Relaxed structures: P63/mmc Nb2AlC(0001) on R-3c AlF3(0001)

9 cells of Nb2AlC(0001) on 4 of AlF3(0001), with [1-210] along [1-210]; the film is strained by +3.2% and +3.2% in the plane and −2.9% along its normal. The learned potential PET-MAD placed the film on the substrate, for up to three pairs of terminations. DFT then relaxed up to 6 Å on each side of the interface, with the rest of the substrate held and the rest of the film rigid, and the same atoms of each slab alone.

The interface (54 Al, 18 C, 108 F and 36 Nb atoms), relaxed in r2SCAN+rVV10:
216
Lattice="-9.5902 0 0 4.7951 -8.3054 0 0 0 46.08" pbc="T T F"
F -2.363 -6.903 7.03
F -4.76 -2.751 7.03
F 2.723 -6.011 7.239
F 0.325 -1.858 7.239
F 1.335 -8.228 7.627
F -1.063 -4.075 7.627
Al 2.224 -7.052 8.415
Al -0.174 -2.899 8.415
Al -2.379 -6.89 8.64
Al -4.777 -2.737 8.64
F -3.902 -6.656 9.443
F -4.333 -4.217 9.431
F -6.3 -2.504 9.443
F -6.731 -0.065 9.431
F 0.884 -6.622 9.526
F -1.514 -2.469 9.526
F 2.954 -8.279 9.556
F 3.282 -5.855 9.615
F -1.46 -5.789 9.589
F 0.557 -4.127 9.556
F 0.885 -1.702 9.615
F -3.857 -1.637 9.589
Al -4.873 -5.567 10.569
Al 0.04 -5.494 10.594
Al -7.271 -1.414 10.569
Al -2.357 -1.341 10.594
F -5.273 -6.929 11.647
F -0.502 -6.91 11.61
F -3.378 -5.261 11.58
F 1.463 -5.271 11.647
F -5.736 -4.387 11.615
F -0.949 -4.408 11.633
F -7.67 -2.777 11.647
F -2.899 -2.757 11.61
F -5.776 -1.108 11.58
F -0.934 -1.119 11.647
F -3.347 -0.256 11.633
F -8.133 -0.234 11.615
Al -0.01 -8.302 12.657
Al -7.184 -4.154 12.681
Al -2.408 -4.149 12.657
Al -9.582 -0.001 12.681
F -1.441 -8.033 13.712
F 3.354 -8.033 13.712
F -3.839 -7.194 13.712
F 0.956 -7.194 13.712
F -1.913 -5.537 13.712
F 2.882 -5.537 13.712
F -3.839 -3.88 13.712
F 0.956 -3.88 13.712
F -6.236 -3.041 13.712
F -1.441 -3.041 13.712
F -4.311 -1.384 13.712
F 0.484 -1.384 13.712
Al -2.398 -6.921 14.752
Al 2.398 -6.921 14.752
Al -4.795 -2.768 14.752
Al 0 -2.768 14.752
F -0.957 -6.649 15.792
F 3.839 -6.649 15.792
F -3.354 -5.809 15.792
F 1.441 -5.809 15.792
F -5.28 -4.153 15.792
F -0.485 -4.153 15.792
F -3.354 -2.496 15.792
F 1.441 -2.496 15.792
F -5.752 -1.657 15.792
F -0.957 -1.657 15.792
F -7.677 0 15.792
F -2.882 0 15.792
Al -4.795 -5.537 16.832
Al 0 -5.537 16.832
Al -7.193 -1.384 16.832
Al -2.398 -1.384 16.832
F -4.311 -6.921 17.872
F 0.484 -6.921 17.872
F -6.236 -5.264 17.872
F -1.441 -5.264 17.872
F -3.839 -4.425 17.872
F 0.957 -4.425 17.872
F -6.708 -2.768 17.872
F -1.913 -2.768 17.872
F -8.634 -1.112 17.872
F -3.839 -1.112 17.872
F -6.236 -0.273 17.872
F -1.441 -0.273 17.872
Al -2.398 -4.153 18.911
Al 2.398 -4.153 18.911
Al -4.795 0 18.911
Al 0 0 18.911
F -3.354 -8.033 19.951
F 1.441 -8.033 19.951
F -0.957 -7.194 19.951
F 3.839 -7.194 19.951
F -2.882 -5.537 19.951
F 1.913 -5.537 19.951
F -5.752 -3.88 19.951
F -0.957 -3.88 19.951
F -3.354 -3.041 19.951
F 1.441 -3.041 19.951
F -5.28 -1.384 19.951
F -0.485 -1.384 19.951
Al -2.409 -6.922 20.991
Al 2.39 -6.93 20.987
Al -4.79 -2.768 20.993
Al 0.017 -2.764 21.005
F -1.894 -8.296 22.036
F -3.876 -6.669 22.015
F 0.951 -6.644 22.035
F -1.462 -5.791 22.007
F -4.368 -4.17 22.03
F -6.232 -2.5 22.028
F -3.81 -1.661 22.023
F -1.856 -0.011 22.002
F 3.304 -5.819 22.061
F 0.481 -4.159 22.058
F -1.412 -2.488 22.053
F -8.605 -1.658 22.067
Al -4.849 -5.568 23.07
Al -0.039 -5.556 23.075
Al -7.122 -1.372 23.099
Al -2.367 -1.365 23.073
F -0.568 -6.992 24.037
F -3.404 -5.241 24.02
F -3.278 -0.104 23.992
F -1.038 -4.518 24.135
F -2.875 -2.731 24.123
F -5.577 -1.172 24.063
F -5.234 -6.958 24.171
F 1.363 -5.258 24.19
F -5.798 -4.48 24.18
F -7.629 -2.737 24.157
F -0.958 -1.107 24.196
F -8.048 -0.253 24.173
Al 0.13 -8.258 25.104
Al -2.519 -4.201 25.127
Al 2.356 -4.152 25.221
Al -9.514 -0.038 25.229
F -3.954 -3.708 26.123
F 0.566 -6.814 26.152
F -2.402 -5.726 26.151
F -1.406 -3.312 26.184
F -3.56 -0.938 26.192
F -6.028 -0.283 26.213
Al 3.612 -6.298 27.794
Al 2.077 -3.635 27.755
Al -9.235 -0.575 27.755
Al 0.527 -6.337 27.933
Al -2.756 -6.204 27.905
Al -4.392 -3.569 27.905
Al -2.953 -0.796 27.944
Al -1.096 -3.41 27.956
Al -6.074 -0.674 27.98
Nb -5.995 -2.588 29.94
Nb -2.828 -8.094 29.972
Nb 0.387 -8.114 30.008
Nb 3.578 -8.114 29.99
Nb -4.404 -5.359 29.993
Nb -1.179 -5.336 29.961
Nb 2.02 -5.346 30.006
Nb -2.796 -2.59 29.978
Nb 0.439 -2.551 29.962
C -4.411 -7.193 31.202
C -1.209 -7.184 31.188
C 2.002 -7.192 31.201
C -5.982 -4.417 31.2
C -2.784 -4.429 31.184
C 0.413 -4.408 31.173
C -4.395 -1.666 31.188
C -1.188 -1.666 31.173
C -7.571 -1.642 31.182
Nb -2.79 -6.264 32.39
Nb 0.402 -6.259 32.393
Nb 3.596 -6.271 32.406
Nb -4.388 -3.501 32.391
Nb -1.182 -3.497 32.382
Nb 2.008 -3.491 32.384
Nb -5.994 -0.734 32.385
Nb -2.79 -0.739 32.392
Nb 0.402 -0.733 32.385
Al -2.791 -8.116 34.567
Al 0.406 -8.116 34.567
Al 3.603 -8.116 34.567
Al -4.389 -5.347 34.567
Al -1.192 -5.347 34.567
Al 2.005 -5.347 34.567
Al -5.987 -2.579 34.567
Al -2.791 -2.579 34.567
Al 0.406 -2.579 34.567
Nb -2.79 -6.27 36.757
Nb 0.407 -6.27 36.757
Nb 3.603 -6.27 36.757
Nb -4.388 -3.502 36.757
Nb -1.192 -3.502 36.757
Nb 2.005 -3.502 36.757
Nb -5.987 -0.733 36.757
Nb -2.79 -0.733 36.757
Nb 0.407 -0.733 36.757
C -4.389 -7.195 37.925
C -1.192 -7.195 37.925
C 2.005 -7.195 37.925
C -5.987 -4.426 37.925
C -2.79 -4.426 37.925
C 0.406 -4.426 37.925
C -7.585 -1.658 37.925
C -4.389 -1.658 37.925
C -1.192 -1.658 37.925
Nb -2.79 -8.12 39.072
Nb 0.407 -8.12 39.072
Nb 3.604 -8.12 39.072
Nb -4.388 -5.351 39.072
Nb -1.191 -5.351 39.072
Nb 2.005 -5.351 39.072
Nb -5.987 -2.583 39.072
Nb -2.79 -2.583 39.072
Nb 0.407 -2.583 39.072

The strained slab of P63/mmc Nb2AlC(0001) alone (18 Al, 18 C and 36 Nb atoms), relaxed in r2SCAN+rVV10:
72
Lattice="-9.5902 0 0 4.7951 -8.3054 0 0 0 25.6" pbc="T T F"
Al -5.449 -6.313 7.179
Al -2.252 -6.313 7.179
Al 0.945 -6.313 7.179
Al -7.047 -3.545 7.179
Al -3.85 -3.545 7.179
Al -0.653 -3.545 7.179
Al -8.645 -0.776 7.179
Al -5.449 -0.776 7.179
Al -2.252 -0.776 7.179
Nb -2.257 -8.163 9.336
Nb 0.939 -8.163 9.336
Nb 4.136 -8.163 9.336
Nb -3.856 -5.394 9.336
Nb -0.659 -5.394 9.336
Nb 2.538 -5.394 9.336
Nb -5.454 -2.626 9.336
Nb -2.257 -2.626 9.336
Nb 0.939 -2.626 9.336
C -3.857 -7.241 10.539
C -0.66 -7.241 10.539
C 2.537 -7.241 10.539
C -5.455 -4.472 10.539
C -2.258 -4.472 10.539
C 0.938 -4.472 10.539
C -7.053 -1.704 10.539
C -3.857 -1.704 10.539
C -0.66 -1.704 10.539
Nb -5.453 -6.318 11.735
Nb -2.256 -6.318 11.735
Nb 0.94 -6.318 11.735
Nb -7.052 -3.55 11.735
Nb -3.855 -3.55 11.735
Nb -0.658 -3.55 11.735
Nb -8.65 -0.781 11.735
Nb -5.453 -0.781 11.735
Nb -2.256 -0.781 11.735
Al -2.261 -8.164 13.917
Al 0.935 -8.164 13.917
Al 4.132 -8.164 13.917
Al -3.86 -5.396 13.917
Al -0.663 -5.396 13.917
Al 2.534 -5.396 13.917
Al -5.458 -2.627 13.917
Al -2.261 -2.627 13.917
Al 0.935 -2.627 13.917
Nb -5.457 -6.319 16.106
Nb -2.261 -6.319 16.106
Nb 0.936 -6.319 16.106
Nb -7.056 -3.55 16.106
Nb -3.859 -3.55 16.106
Nb -0.662 -3.55 16.106
Nb -8.654 -0.782 16.106
Nb -5.458 -0.782 16.106
Nb -2.261 -0.782 16.106
C -3.859 -7.243 17.275
C -0.663 -7.243 17.275
C 2.534 -7.243 17.275
C -5.458 -4.475 17.275
C -2.261 -4.475 17.275
C 0.936 -4.475 17.275
C -7.056 -1.706 17.275
C -3.859 -1.706 17.275
C -0.663 -1.706 17.275
Nb -2.26 -8.168 18.421
Nb 0.936 -8.168 18.421
Nb 4.133 -8.168 18.421
Nb -3.859 -5.399 18.421
Nb -0.662 -5.399 18.421
Nb 2.535 -5.399 18.421
Nb -5.457 -2.631 18.421
Nb -2.26 -2.631 18.421
Nb 0.936 -2.631 18.421

The interface (54 Al, 18 C, 108 F and 36 Nb atoms), relaxed in r2SCAN+rVV10:
216
Lattice="-9.5902 0 0 4.7951 -8.3054 0 0 0 46.08" pbc="T T F"
F -2.363 -6.903 6.878
F -4.76 -2.751 6.878
F 2.723 -6.011 7.087
F 0.325 -1.858 7.087
F 1.335 -8.228 7.476
F -1.063 -4.075 7.476
Al 2.224 -7.052 8.263
Al -0.174 -2.899 8.263
Al -2.379 -6.89 8.489
Al -4.777 -2.737 8.489
F -3.902 -6.656 9.291
F -4.333 -4.217 9.279
F -6.3 -2.504 9.291
F -6.731 -0.065 9.279
F 2.954 -8.279 9.404
F 0.884 -6.622 9.374
F -1.46 -5.789 9.437
F 0.557 -4.127 9.404
F -1.514 -2.469 9.374
F -3.857 -1.637 9.437
F 3.282 -5.855 9.463
F 0.885 -1.702 9.463
Al -4.873 -5.567 10.417
Al 0.04 -5.494 10.442
Al -7.271 -1.414 10.417
Al -2.357 -1.341 10.442
F -3.378 -5.261 11.428
F -5.776 -1.108 11.428
F -5.273 -6.929 11.495
F -0.502 -6.91 11.459
F 1.463 -5.271 11.495
F -5.736 -4.387 11.463
F -0.949 -4.408 11.481
F -7.67 -2.777 11.495
F -2.899 -2.757 11.459
F -0.934 -1.119 11.495
F -3.347 -0.256 11.481
F -8.133 -0.234 11.463
Al -0.01 -8.302 12.506
Al -7.184 -4.154 12.529
Al -2.408 -4.149 12.506
Al -9.582 -0.001 12.529
F -1.441 -8.033 13.56
F 3.354 -8.033 13.56
F -3.839 -7.194 13.56
F 0.956 -7.194 13.56
F -1.913 -5.537 13.56
F 2.882 -5.537 13.56
F -3.839 -3.88 13.56
F 0.956 -3.88 13.56
F -6.236 -3.041 13.56
F -1.441 -3.041 13.56
F -4.311 -1.384 13.56
F 0.484 -1.384 13.56
Al -2.398 -6.921 14.6
Al 2.398 -6.921 14.6
Al -4.795 -2.768 14.6
Al 0 -2.768 14.6
F -0.957 -6.649 15.64
F 3.839 -6.649 15.64
F -3.354 -5.809 15.64
F 1.441 -5.809 15.64
F -5.28 -4.153 15.64
F -0.485 -4.153 15.64
F -3.354 -2.496 15.64
F 1.441 -2.496 15.64
F -5.752 -1.657 15.64
F -0.957 -1.657 15.64
F -7.677 0 15.64
F -2.882 0 15.64
Al -4.795 -5.537 16.68
Al 0 -5.537 16.68
Al -7.193 -1.384 16.68
Al -2.398 -1.384 16.68
F -4.311 -6.921 17.72
F 0.484 -6.921 17.72
F -6.236 -5.264 17.72
F -1.441 -5.264 17.72
F -3.839 -4.425 17.72
F 0.957 -4.425 17.72
F -6.708 -2.768 17.72
F -1.913 -2.768 17.72
F -8.634 -1.112 17.72
F -3.839 -1.112 17.72
F -6.236 -0.273 17.72
F -1.441 -0.273 17.72
Al -2.398 -4.153 18.76
Al 2.398 -4.153 18.76
Al -4.795 0 18.76
Al 0 0 18.76
F -3.354 -8.033 19.8
F 1.441 -8.033 19.8
F -0.957 -7.194 19.8
F 3.839 -7.194 19.8
F -2.882 -5.537 19.8
F 1.913 -5.537 19.8
F -5.752 -3.88 19.8
F -0.957 -3.88 19.8
F -3.354 -3.041 19.8
F 1.441 -3.041 19.8
F -5.28 -1.384 19.8
F -0.485 -1.384 19.8
Al 2.411 -6.935 20.829
Al 0.02 -2.774 20.826
Al -2.423 -6.906 20.859
Al -4.807 -2.764 20.863
F -1.405 -5.795 21.838
F 0.597 -4.172 21.825
F -1.431 -2.542 21.831
F -3.809 -1.633 21.842
F -1.829 -0.021 21.837
F -1.984 -8.274 21.929
F 0.977 -6.699 21.884
F -3.856 -6.587 21.946
F 3.309 -5.837 21.934
F -6.243 -2.437 21.914
F 0.93 -1.653 21.904
F -4.389 -4.138 21.957
Al 0.07 -5.526 22.861
Al -2.326 -1.399 22.864
Al -4.91 -5.529 23.034
Al -7.252 -1.361 22.976
F -0.938 -4.312 23.706
F -2.944 -2.804 23.809
F -3.281 -0.186 23.811
F -0.518 -6.897 23.903
F -0.892 -1.24 23.943
F -7.679 -2.744 24.015
F -5.794 -1.027 23.994
F -5.298 -6.949 24.112
F 1.391 -5.285 24.064
F -3.452 -5.243 24.067
F -5.861 -4.462 24.11
F -8.191 -0.295 24.094
Al 0.125 -8.263 24.819
Al -2.282 -4.176 24.767
Al -0.09 -0.068 25.197
Al 2.172 -4.047 25.25
F -1.695 -5.466 25.801
F 0.394 -3.725 25.759
F -1.806 -0.129 25.843
F -4.292 -1.264 25.905
F -2.201 -3.016 26.035
F 0.5 -7.144 26.166
Nb 0.247 -3.245 27.841
Nb -7.851 -0.487 27.84
Nb -4.632 -6.066 27.903
Nb -1.514 -6.03 27.881
Nb 1.852 -6.02 27.908
Nb -6.244 -3.32 27.889
Nb -4.649 -0.56 27.921
Nb -1.369 -0.446 27.906
Nb -3.042 -3.298 27.967
C 0.161 -5.127 28.928
C -1.424 -7.864 29
C 1.753 -7.887 28.983
C -7.834 -2.354 29.013
C -4.627 -2.374 29.035
C -1.38 -2.329 28.978
C -4.622 -7.897 29.068
C -6.215 -5.118 29.064
C -3.041 -5.117 29.052
Nb -3.017 -6.969 30.237
Nb 0.159 -6.952 30.207
Nb 3.349 -6.974 30.241
Nb -1.41 -4.187 30.215
Nb 1.745 -4.202 30.233
Nb -6.229 -1.423 30.214
Nb -3.024 -1.414 30.229
Nb 0.184 -1.436 30.248
Nb -4.641 -4.196 30.253
Al -4.629 -6.035 32.441
Al -1.433 -6.035 32.441
Al 1.764 -6.035 32.441
Al -6.228 -3.267 32.441
Al -3.031 -3.267 32.441
Al 0.166 -3.267 32.441
Al -7.826 -0.498 32.441
Al -4.629 -0.498 32.441
Al -1.432 -0.498 32.441
Nb -3.026 -6.959 34.617
Nb 0.17 -6.959 34.617
Nb 3.367 -6.959 34.617
Nb -4.625 -4.191 34.617
Nb -1.428 -4.191 34.617
Nb 1.769 -4.191 34.617
Nb -6.223 -1.422 34.617
Nb -3.026 -1.422 34.617
Nb 0.171 -1.422 34.617
C -4.626 -7.881 35.815
C -1.429 -7.881 35.815
C 1.768 -7.881 35.815
C -6.224 -5.113 35.815
C -3.027 -5.113 35.815
C 0.17 -5.113 35.815
C -7.822 -2.344 35.815
C -4.625 -2.344 35.815
C -1.429 -2.344 35.815
Nb -4.625 -6.037 37.015
Nb -1.428 -6.037 37.015
Nb 1.769 -6.037 37.015
Nb -6.223 -3.269 37.015
Nb -3.027 -3.269 37.015
Nb 0.17 -3.269 37.015
Nb -7.822 -0.5 37.015
Nb -4.625 -0.5 37.015
Nb -1.428 -0.5 37.015
Al -3.02 -6.953 39.173
Al 0.177 -6.953 39.173
Al 3.374 -6.953 39.173
Al -4.618 -4.184 39.173
Al -1.421 -4.184 39.173
Al 1.775 -4.184 39.173
Al -6.216 -1.416 39.173
Al -3.02 -1.416 39.173
Al 0.177 -1.416 39.173

The strained slab of P63/mmc Nb2AlC(0001) alone (18 Al, 18 C and 36 Nb atoms), relaxed in r2SCAN+rVV10:
72
Lattice="-9.5902 0 0 4.7951 -8.3054 0 0 0 25.6" pbc="T T F"
Nb -4.568 -6.028 7.147
Nb -1.371 -6.028 7.147
Nb 1.825 -6.028 7.147
Nb -6.167 -3.26 7.147
Nb -2.97 -3.26 7.147
Nb 0.227 -3.26 7.147
Nb -7.765 -0.491 7.147
Nb -4.568 -0.491 7.147
Nb -1.371 -0.491 7.147
C -4.565 -7.876 8.244
C -1.368 -7.876 8.244
C 1.829 -7.876 8.244
C -6.163 -5.107 8.244
C -2.966 -5.107 8.244
C 0.23 -5.107 8.244
C -7.762 -2.339 8.244
C -4.565 -2.339 8.244
C -1.368 -2.339 8.244
Nb -2.966 -6.953 9.47
Nb 0.231 -6.953 9.47
Nb 3.427 -6.953 9.47
Nb -4.564 -4.185 9.47
Nb -1.368 -4.185 9.47
Nb 1.829 -4.185 9.47
Nb -6.163 -1.416 9.47
Nb -2.966 -1.416 9.47
Nb 0.231 -1.416 9.47
Al -4.571 -6.027 11.687
Al -1.374 -6.027 11.687
Al 1.823 -6.027 11.687
Al -6.169 -3.259 11.687
Al -2.972 -3.259 11.687
Al 0.224 -3.259 11.687
Al -7.768 -0.49 11.687
Al -4.571 -0.49 11.687
Al -1.374 -0.49 11.687
Nb -2.968 -6.951 13.863
Nb 0.229 -6.951 13.863
Nb 3.426 -6.951 13.863
Nb -4.566 -4.183 13.863
Nb -1.369 -4.183 13.863
Nb 1.827 -4.183 13.863
Nb -6.165 -1.414 13.863
Nb -2.968 -1.414 13.863
Nb 0.229 -1.414 13.863
C -4.567 -7.874 15.06
C -1.37 -7.874 15.06
C 1.826 -7.874 15.06
C -6.165 -5.105 15.06
C -2.969 -5.105 15.06
C 0.228 -5.105 15.06
C -7.764 -2.337 15.06
C -4.567 -2.337 15.06
C -1.37 -2.337 15.06
Nb -4.566 -6.029 16.261
Nb -1.37 -6.029 16.261
Nb 1.827 -6.029 16.261
Nb -6.165 -3.261 16.261
Nb -2.968 -3.261 16.261
Nb 0.229 -3.261 16.261
Nb -7.763 -0.492 16.261
Nb -4.566 -0.492 16.261
Nb -1.37 -0.492 16.261
Al -2.961 -6.945 18.419
Al 0.235 -6.945 18.419
Al 3.432 -6.945 18.419
Al -4.56 -4.177 18.419
Al -1.363 -4.177 18.419
Al 1.834 -4.177 18.419
Al -6.158 -1.408 18.419
Al -2.961 -1.408 18.419
Al 0.235 -1.408 18.419

The interface (54 Al, 18 C, 108 F and 36 Nb atoms), relaxed in r2SCAN+rVV10:
216
Lattice="-9.5902 0 0 4.7951 -8.3054 0 0 0 48" pbc="T T F"
F 2.425 -6.735 7.394
F 0.027 -2.582 7.394
Al 2.452 -6.866 9.019
Al 0.054 -2.714 9.019
F -4.001 -6.348 9.671
F -1.356 -5.573 9.742
F -6.399 -2.195 9.671
F -3.754 -1.421 9.742
F 3.098 -8.258 9.779
F 0.938 -6.662 9.787
F -6.295 -5.58 9.82
F 0.7 -4.105 9.779
F -1.46 -2.51 9.787
F -8.692 -1.428 9.82
Al -0.079 -5.516 10.818
Al -2.476 -1.363 10.818
Al -4.809 -5.612 10.921
Al -7.207 -1.459 10.921
F -5.352 -6.941 11.928
F -0.512 -6.894 11.892
F 1.435 -5.284 11.866
F -3.366 -5.192 11.854
F -5.726 -4.38 11.851
F -0.906 -4.34 11.933
F -7.749 -2.789 11.928
F -2.909 -2.741 11.892
F -0.963 -1.131 11.866
F -5.763 -1.04 11.854
F -8.123 -0.228 11.851
F -3.304 -0.188 11.933
Al 0.009 -8.269 12.924
Al 2.387 -4.186 12.933
Al -2.388 -4.117 12.924
Al -0.01 -0.033 12.933
F 3.354 -8.067 13.996
F -1.442 -8.03 13.976
F -3.843 -7.209 13.96
F 0.946 -7.163 13.992
F 2.913 -5.56 13.95
F -1.931 -5.532 13.957
F -3.839 -3.878 13.976
F 0.956 -3.914 13.996
F -6.241 -3.057 13.96
F -1.452 -3.01 13.992
F -4.329 -1.379 13.957
F 0.515 -1.407 13.95
Al -2.398 -6.921 15.019
Al 2.398 -6.921 15.019
Al -4.795 -2.768 15.019
Al 0 -2.768 15.019
F -0.957 -6.649 16.059
F 3.839 -6.649 16.059
F -3.354 -5.809 16.059
F 1.441 -5.809 16.059
F -5.28 -4.153 16.059
F -0.485 -4.153 16.059
F -3.354 -2.496 16.059
F 1.441 -2.496 16.059
F -5.752 -1.657 16.059
F -0.957 -1.657 16.059
F -7.677 0 16.059
F -2.882 0 16.059
Al -4.795 -5.537 17.099
Al 0 -5.537 17.099
Al -7.193 -1.384 17.099
Al -2.398 -1.384 17.099
F -4.311 -6.921 18.139
F 0.484 -6.921 18.139
F -6.236 -5.264 18.139
F -1.441 -5.264 18.139
F -3.839 -4.425 18.139
F 0.957 -4.425 18.139
F -6.708 -2.768 18.139
F -1.913 -2.768 18.139
F -8.634 -1.112 18.139
F -3.839 -1.112 18.139
F -6.236 -0.273 18.139
F -1.441 -0.273 18.139
Al -2.398 -4.153 19.179
Al 2.398 -4.153 19.179
Al -4.795 0 19.179
Al 0 0 19.179
F -3.354 -8.033 20.219
F 1.441 -8.033 20.219
F -0.957 -7.194 20.219
F 3.839 -7.194 20.219
F -2.882 -5.537 20.219
F 1.913 -5.537 20.219
F -5.752 -3.88 20.219
F -0.957 -3.88 20.219
F -3.354 -3.041 20.219
F 1.441 -3.041 20.219
F -5.28 -1.384 20.219
F -0.485 -1.384 20.219
Al -2.398 -6.921 21.259
Al 2.398 -6.921 21.259
Al -4.795 -2.768 21.259
Al 0 -2.768 21.259
F 2.867 -8.298 22.311
F 0.932 -6.677 22.303
F -3.824 -6.629 22.298
F -6.243 -5.783 22.284
F -1.451 -5.816 22.32
F -4.28 -4.15 22.298
F 0.438 -4.149 22.323
F -6.227 -2.506 22.305
F -1.473 -2.527 22.282
F 0.964 -1.677 22.32
F -3.837 -1.647 22.304
F -6.686 -0.016 22.279
Al -4.798 -5.524 23.34
Al -7.171 -1.387 23.349
Al -2.375 -1.396 23.334
Al -0.009 -5.553 23.353
F -5.301 -6.958 24.266
F 1.475 -5.265 24.274
F -0.865 -1.156 24.265
F -8.071 -0.187 24.337
F -0.559 -6.941 24.436
F -5.698 -4.351 24.367
F -7.586 -2.751 24.434
F -2.989 -2.772 24.387
F -5.714 -1.116 24.394
F -3.377 -5.281 24.455
F -1.034 -4.555 24.479
F -3.349 -0.357 24.456
Al -4.735 -8.261 25.373
Al 0.003 -8.293 25.413
Al -2.471 -4.09 25.429
Al -7.141 -4.203 25.45
F 2.987 -5.779 26.115
F 0.836 -4.022 26.234
F -1.536 -0.019 26.238
F -1.418 -2.921 26.273
F 0.692 -1.381 26.306
F 0.966 -7.161 26.374
F -4.118 -7.164 26.54
F -5.421 -0.668 26.849
F -3.308 -4.397 26.885
F -6.437 -3.44 26.863
Al 0.089 -2.741 27.234
Al 2.568 -7.048 27.261
F -0.997 -5.55 27.875
F -3.571 -2.059 28.085
Nb -6.848 -3.956 29.268
Nb -3.616 -3.947 29.307
Nb -5.196 -1.065 29.274
Nb -5.172 -6.703 29.408
Nb -1.986 -6.707 29.418
Nb -8.416 -1.182 29.436
Nb -1.975 -1.137 29.408
Nb 1.183 -6.643 29.501
Nb -0.375 -4 29.501
C -5.195 -2.991 30.393
C -3.581 -5.785 30.539
C 2.829 -5.759 30.545
C -2.027 -3.025 30.497
C -3.632 -0.255 30.523
C -0.467 -5.837 30.636
C 1.221 -3.007 30.565
C -6.814 -0.23 30.555
C -0.391 -0.224 30.567
Nb -5.194 -4.828 31.706
Nb -6.758 -2.095 31.697
Nb -3.624 -2.1 31.699
Nb -0.427 -7.661 31.773
Nb -3.614 -7.626 31.77
Nb 2.781 -7.638 31.756
Nb -2.051 -4.846 31.755
Nb 1.206 -4.846 31.767
Nb -0.428 -2.086 31.76
Al -5.213 -6.704 33.951
Al -2.017 -6.704 33.951
Al 1.18 -6.704 33.951
Al -6.812 -3.936 33.951
Al -3.615 -3.936 33.951
Al -0.418 -3.936 33.951
Al -8.41 -1.167 33.951
Al -5.213 -1.167 33.951
Al -2.017 -1.167 33.951
Nb -3.61 -7.628 36.127
Nb -0.414 -7.628 36.127
Nb 2.783 -7.628 36.127
Nb -5.209 -4.859 36.127
Nb -2.012 -4.859 36.127
Nb 1.185 -4.859 36.127
Nb -6.807 -2.091 36.127
Nb -3.61 -2.091 36.127
Nb -0.414 -2.091 36.127
C -3.611 -5.782 37.325
C -0.414 -5.782 37.325
C 2.782 -5.782 37.325
C -5.21 -3.013 37.325
C -2.013 -3.013 37.325
C 1.184 -3.013 37.325
C -6.808 -0.245 37.325
C -3.611 -0.245 37.325
C -0.415 -0.245 37.325
Nb -5.209 -6.706 38.525
Nb -2.012 -6.706 38.525
Nb 1.184 -6.706 38.525
Nb -6.808 -3.938 38.525
Nb -3.611 -3.938 38.525
Nb -0.414 -3.938 38.525
Nb -8.406 -1.169 38.525
Nb -5.209 -1.169 38.525
Nb -2.012 -1.169 38.525
Al -3.604 -7.622 40.683
Al -0.407 -7.622 40.683
Al 2.79 -7.622 40.683
Al -5.202 -4.853 40.683
Al -2.005 -4.853 40.683
Al 1.191 -4.853 40.683
Al -6.801 -2.085 40.683
Al -3.604 -2.085 40.683
Al -0.407 -2.085 40.683
